Relaxed structures: NaAcTe2

In NaAcTe2, a fraction x of the Ac atoms was replaced by La. Every composition used one cell of 12 atoms with 3 of these sites, and the atoms and the lattice relaxed.

NaAcTe2 (R-3m), relaxed in r2SCAN+D3(BJ) (our DFT code):
{"group": "R-3m", "cell": {"a": 4.746, "c": 22.284}, "sites": [["Ac", "3b", 0, 0, 0.5], ["Na", "3a", 0, 0, 0], ["Te", "6c", 0, 0, 0.2512]]}

Na3LaAc2Te6 (C2/m), relaxed in PBEsol (our DFT code):
{"group": "C2/m", "cell": {"a": 8.095, "b": 14.024, "c": 7.858, "beta": 110.11}, "sites": [["Ac", "4h", 0, 0.1665, 0.5], ["La", "2d", 0, 0.5, 0.5], ["Na", "2a", 0, 0, 0], ["Na", "4g", 0, 0.3317, 0], ["Te", "4i", 0.243, 0.5, 0.252], ["Te", "8j", 0.2458, 0.337, 0.7486]]}

Na3LaAc2Te6 (C2/m), relaxed in TM (VASP):
{"group": "C2/m", "cell": {"a": 8.097, "b": 14.005, "c": 7.858, "beta": 110.17}, "sites": [["Ac", "4h", 0, 0.1659, 0.5], ["La", "2d", 0, 0.5, 0.5], ["Na", "2a", 0, 0, 0], ["Na", "4g", 0, 0.3276, 0], ["Te", "4i", 0.2407, 0.5, 0.2468], ["Te", "8j", 0.2471, 0.3369, 0.7523]]}

Na3LaAc2Te6 (C2/m), relaxed in r2SCAN+D3(BJ) (our DFT code):
{"group": "C2/m", "cell": {"a": 8.145, "b": 14.108, "c": 7.893, "beta": 110.14}, "sites": [["Ac", "4h", 0, 0.1665, 0.5], ["La", "2d", 0, 0.5, 0.5], ["Na", "2a", 0, 0, 0], ["Na", "4g", 0, 0.3322, 0], ["Te", "4i", 0.2425, 0.5, 0.2496], ["Te", "8j", 0.2469, 0.3368, 0.7514]]}

Na3La2AcTe6 (C2/m), relaxed in PBEsol (our DFT code):
{"group": "C2/m", "cell": {"a": 8.02, "b": 13.893, "c": 7.837, "beta": 109.97}, "sites": [["Ac", "2d", 0, 0.5, 0.5], ["La", "4h", 0, 0.1669, 0.5], ["Na", "2a", 0, 0, 0], ["Na", "4g", 0, 0.3352, 0], ["Te", "4i", 0.2412, 0, 0.746], ["Te", "8j", 0.2476, 0.1704, 0.2544]]}
